Relaxed structures: Fm-3m SrF2(110) on I-42d ZnSnAs2(100)

3 cells of SrF2(110) on 1 of ZnSnAs2(100), with [001] along [010]; the film is strained by +1.3% and −4.4% in the plane and +1.6% along its normal. The learned potential PET-MAD placed the film on the substrate, for up to three pairs of terminations. DFT then relaxed up to 6 Å on each side of the interface, with the rest of the substrate held and the rest of the film rigid, and the same atoms of each slab alone.

The interface (32 As, 54 F, 16 Sn, 27 Sr and 16 Zn atoms), relaxed in r2SCAN+rVV10:
145
Lattice="5.8506 0 0 0 11.709 0 0 0 56" pbc="T T F"
Sn 5.369 6.289 7.043
Zn 5.843 0.044 8.701
As 1.626 1.674 8.822
As 4.205 10.082 8.844
As 4.992 4.964 9.24
As 0.973 6.69 9.22
Zn 0.171 2.835 10.421
Sn 2.871 0.051 10.451
Zn 3.015 5.795 10.514
Sn 5.757 8.783 10.533
As 1.502 4.369 11.83
As 4.541 1.495 11.922
As 4.187 7.327 12.021
As 1.461 10.225 12.091
Zn 0 0 13.422
Sn 2.925 2.927 13.422
Sn 0 5.854 13.422
Zn 2.925 8.782 13.422
As 4.388 10.245 14.747
As 1.325 1.464 14.885
As 1.6 7.318 14.885
As 4.388 4.391 15.023
Sn 2.925 0 16.348
Zn 0 2.927 16.348
Zn 2.925 5.854 16.348
Sn 0 8.782 16.348
As 1.463 4.391 17.673
As 4.526 1.464 17.81
As 4.25 7.318 17.81
As 1.463 10.245 17.948
Zn 0 0 19.273
Sn 2.925 2.927 19.273
Sn 0 5.854 19.273
Zn 2.925 8.782 19.273
As 4.388 10.245 20.598
As 1.325 1.464 20.736
As 1.6 7.318 20.736
As 4.388 4.391 20.873
Sn 2.925 0 22.198
Zn 0 2.927 22.198
Zn 2.925 5.854 22.198
Sn 0 8.782 22.198
As 1.463 4.391 23.523
As 4.526 1.464 23.661
As 4.25 7.318 23.661
As 1.463 10.245 23.799
Zn 0 0 25.124
Sn 2.925 2.927 25.124
Sn 0 5.854 25.124
Zn 2.925 8.782 25.124
As 4.415 10.207 26.374
As 1.289 1.496 26.57
As 1.63 7.298 26.594
As 4.377 4.397 26.756
Sn 2.897 11.648 27.896
Sn 5.807 8.726 28.017
Zn 0.04 2.979 28.112
Zn 2.929 5.87 28.156
As 4.554 1.222 29.479
As 1.253 4.621 29.58
As 4.522 7.14 29.627
As 1.306 10.404 29.576
Zn 3.032 8.882 30.035
Sn 2.73 2.762 30.356
F 1.365 2.158 32.024
F 3.912 2.795 32.202
Sr 5.686 0.191 32.332
F 4.162 10.032 32.304
Sr 5.781 4.385 32.491
Sr 5.679 8.106 32.535
F 4.295 6.157 32.647
F 1.326 6.271 32.601
F 1.196 10.051 32.656
F 4.301 0.408 34.336
F 1.264 0.447 34.413
Sr 2.78 10.115 34.44
Sr 2.808 2.31 34.497
F 1.31 4.175 34.468
Sr 2.805 6.205 34.507
F 4.336 4.189 34.554
F 1.315 8.152 34.6
F 4.284 8.199 34.55
Sr 5.734 0.353 36.539
F 4.215 2.266 36.547
F 1.382 10.148 36.547
F 4.224 10.154 36.538
F 1.388 2.298 36.556
Sr 5.725 4.247 36.582
F 1.364 6.173 36.58
F 4.24 6.202 36.579
Sr 5.728 8.167 36.576
F 1.303 0.347 38.628
F 4.3 0.348 38.627
Sr 2.802 2.3 38.628
F 1.303 4.25 38.628
F 4.3 4.251 38.627
Sr 2.802 6.202 38.628
F 1.303 8.153 38.628
F 4.3 8.154 38.627
Sr 2.802 10.105 38.628
Sr 5.727 0.348 40.702
F 1.374 2.3 40.701
F 4.229 2.299 40.701
Sr 5.727 4.251 40.702
F 1.374 6.203 40.701
F 4.229 6.202 40.701
Sr 5.727 8.154 40.702
F 1.374 10.106 40.701
F 4.229 10.105 40.701
F 1.303 0.347 42.775
F 4.3 0.348 42.775
Sr 2.802 2.3 42.775
F 1.303 4.25 42.775
F 4.3 4.251 42.775
Sr 2.802 6.202 42.775
F 1.303 8.153 42.775
F 4.3 8.154 42.775
Sr 2.802 10.105 42.775
Sr 5.728 0.348 44.825
Sr 5.728 4.251 44.825
Sr 5.728 8.154 44.825
F 1.382 2.298 44.86
F 4.225 2.298 44.86
F 1.382 6.201 44.86
F 4.225 6.201 44.86
F 1.382 10.104 44.86
F 4.225 10.104 44.86
F 1.303 0.346 46.89
F 4.299 0.346 46.891
F 1.303 4.249 46.89
F 4.299 4.248 46.891
F 1.303 8.152 46.89
F 4.299 8.152 46.891
Sr 2.801 2.297 46.986
Sr 2.801 6.2 46.986
Sr 2.801 10.103 46.986
Sr 5.728 0.344 48.836
Sr 5.728 4.247 48.836
Sr 5.728 8.15 48.836
F 1.286 2.296 48.985
F 4.321 2.295 48.988
F 1.286 6.199 48.985
F 4.321 6.198 48.988
F 1.286 10.101 48.985
F 4.321 10.101 48.988

The strained slab of Fm-3m SrF2(110) alone (54 F and 27 Sr atoms), relaxed in r2SCAN+rVV10:
81
Lattice="5.8506 0 0 0 11.709 0 0 0 30.24" pbc="T T F"
F 1.268 2.259 6.833
F 4.305 2.258 6.834
F 1.268 6.162 6.833
F 4.305 6.161 6.834
F 1.268 10.065 6.833
F 4.305 10.064 6.834
Sr 5.712 0.307 6.987
Sr 5.712 4.21 6.987
Sr 5.712 8.113 6.987
Sr 2.786 2.26 8.833
Sr 2.786 6.164 8.833
Sr 2.786 10.066 8.833
F 1.289 0.309 8.929
F 4.283 0.309 8.929
F 1.289 4.212 8.929
F 4.283 4.212 8.929
F 1.289 8.115 8.929
F 4.283 8.115 8.929
Sr 5.711 0.31 10.996
F 1.364 2.261 10.964
F 4.207 2.261 10.964
Sr 5.711 4.213 10.996
F 1.364 6.164 10.964
F 4.207 6.164 10.964
Sr 5.711 8.116 10.996
F 1.364 10.067 10.964
F 4.207 10.067 10.964
F 1.287 0.31 13.046
F 4.283 0.311 13.046
Sr 2.785 2.263 13.046
F 1.287 4.213 13.046
F 4.283 4.214 13.046
Sr 2.785 6.166 13.046
F 1.287 8.116 13.046
F 4.283 8.117 13.046
Sr 2.785 10.069 13.046
Sr 5.711 0.311 15.12
F 1.358 2.263 15.12
F 4.212 2.262 15.12
Sr 5.711 4.214 15.12
F 1.358 6.166 15.12
F 4.212 6.165 15.12
Sr 5.711 8.117 15.12
F 1.358 10.069 15.12
F 4.212 10.068 15.12
F 1.287 0.31 17.194
F 4.283 0.311 17.193
Sr 2.785 2.263 17.194
F 1.287 4.213 17.194
F 4.283 4.214 17.193
Sr 2.785 6.166 17.194
F 1.287 8.116 17.194
F 4.283 8.117 17.193
Sr 2.785 10.069 17.194
Sr 5.711 0.311 19.244
Sr 5.711 4.214 19.244
Sr 5.711 8.117 19.244
F 1.366 2.261 19.278
F 4.209 2.261 19.279
F 1.366 6.164 19.278
F 4.209 6.164 19.279
F 1.366 10.067 19.278
F 4.209 10.067 19.279
F 1.286 0.309 21.308
F 4.282 0.309 21.31
F 1.286 4.212 21.308
F 4.282 4.212 21.31
F 1.286 8.115 21.308
F 4.282 8.115 21.31
Sr 2.785 2.26 21.404
Sr 2.785 6.163 21.404
Sr 2.785 10.066 21.404
Sr 5.711 0.307 23.255
Sr 5.711 4.21 23.255
Sr 5.711 8.113 23.255
F 1.269 2.259 23.404
F 4.305 2.258 23.407
F 1.269 6.162 23.404
F 4.305 6.161 23.407
F 1.269 10.065 23.404
F 4.305 10.064 23.407

The interface (32 As, 54 F, 16 Sn, 27 Sr and 16 Zn atoms), relaxed in r2SCAN+rVV10:
145
Lattice="5.8506 0 0 0 11.709 0 0 0 57.6" pbc="T T F"
As 1.032 0.709 7.296
As 5.17 10.6 7.321
Sn 3.039 11.505 8.841
Sn 0.461 8.628 8.857
Zn 0.359 2.326 8.989
Zn 2.297 6.576 9.267
As 1.407 4.38 10.022
As 4.326 7.476 10.249
As 4.421 1.465 10.328
As 1.544 10.243 10.595
Sn 5.789 5.855 11.712
Zn 5.836 0.019 11.758
Sn 2.889 2.984 11.753
Zn 2.964 8.775 11.825
As 4.388 10.245 13.086
As 1.325 1.464 13.224
As 1.6 7.318 13.224
As 4.388 4.391 13.361
Sn 2.925 0 14.686
Zn 0 2.927 14.686
Zn 2.925 5.854 14.686
Sn 0 8.782 14.686
As 1.463 4.391 16.012
As 4.526 1.464 16.149
As 4.25 7.318 16.149
As 1.463 10.245 16.287
Zn 0 0 17.612
Sn 2.925 2.927 17.612
Sn 0 5.854 17.612
Zn 2.925 8.782 17.612
As 4.388 10.245 18.937
As 1.325 1.464 19.074
As 1.6 7.318 19.074
As 4.388 4.391 19.212
Sn 2.925 0 20.537
Zn 0 2.927 20.537
Zn 2.925 5.854 20.537
Sn 0 8.782 20.537
As 1.463 4.391 21.862
As 4.526 1.464 22
As 4.25 7.318 22
As 1.463 10.245 22.137
Zn 0 0 23.462
Sn 2.925 2.927 23.462
Sn 0 5.854 23.462
Zn 2.925 8.782 23.462
As 4.388 10.245 24.787
As 1.325 1.464 24.925
As 1.6 7.318 24.925
As 4.388 4.391 25.063
Zn 5.786 2.895 26.331
Sn 2.992 -0.001 26.429
Zn 2.922 5.855 26.401
Sn 0.048 8.853 26.39
As 1.372 4.355 27.565
As 4.365 7.318 27.793
As 4.446 1.602 27.919
As 1.509 10.263 28.125
Zn 0.628 0.749 28.924
Zn 2.573 8.228 29.079
Sn 2.481 2.769 29.322
Sn 5.727 5.651 29.291
As 1.907 6.605 30.748
As 3.605 4.773 30.855
F 0.19 1.999 33.687
F 3.02 1.997 33.694
F 0.183 9.816 33.708
F 3.016 9.809 33.709
F 0.166 5.89 33.752
F 3.016 5.907 33.818
Sr 1.606 0.048 33.869
Sr 1.605 3.958 33.872
Sr 1.592 7.851 33.875
Sr 4.531 1.999 35.706
Sr 4.53 5.901 35.749
Sr 4.527 9.806 35.713
F 0.178 0.051 35.808
F 3.033 0.052 35.809
F 0.178 3.938 35.82
F 3.033 3.932 35.823
F 0.167 7.86 35.828
F 3.033 7.868 35.831
F 0.101 1.995 37.848
F 3.112 1.994 37.849
F 0.102 9.81 37.849
Sr 1.605 0.048 37.881
Sr 1.607 3.944 37.883
F 0.109 5.899 37.859
F 3.105 5.899 37.858
Sr 1.606 7.857 37.883
F 3.109 9.811 37.852
F 0.179 0.047 39.926
F 3.033 0.046 39.926
Sr 4.532 1.999 39.927
F 3.033 3.949 39.926
F 0.179 3.95 39.926
Sr 4.532 5.902 39.927
F 0.179 7.853 39.926
F 3.033 7.852 39.926
Sr 4.532 9.805 39.927
Sr 1.606 0.047 42
F 0.108 1.998 42
F 3.104 1.999 42
Sr 1.606 3.95 42
F 0.108 5.901 42
F 3.104 5.902 42
Sr 1.606 7.853 42
F 0.108 9.804 42
F 3.104 9.805 42
F 0.179 0.047 44.074
F 3.033 0.046 44.074
Sr 4.532 1.999 44.074
F 3.033 3.949 44.074
F 0.179 3.95 44.074
Sr 4.532 5.902 44.074
F 0.179 7.853 44.074
F 3.033 7.852 44.074
Sr 4.532 9.805 44.074
Sr 1.607 0.047 46.124
Sr 1.607 3.95 46.124
Sr 1.607 7.853 46.124
F 0.104 1.997 46.159
F 3.112 1.997 46.158
F 0.104 5.9 46.159
F 3.112 5.9 46.158
F 0.104 9.803 46.159
F 3.112 9.803 46.158
F 0.178 0.045 48.19
F 3.032 0.045 48.189
F 0.178 3.948 48.19
F 3.032 3.948 48.189
F 0.178 7.851 48.19
F 3.032 7.851 48.189
Sr 4.531 1.996 48.285
Sr 4.531 5.899 48.285
Sr 4.531 9.802 48.285
Sr 1.607 0.043 50.135
Sr 1.607 3.946 50.135
Sr 1.607 7.849 50.135
F 0.2 1.994 50.287
F 3.015 1.995 50.284
F 0.2 5.897 50.287
F 3.015 5.898 50.284
F 0.2 9.8 50.287
F 3.015 9.801 50.284
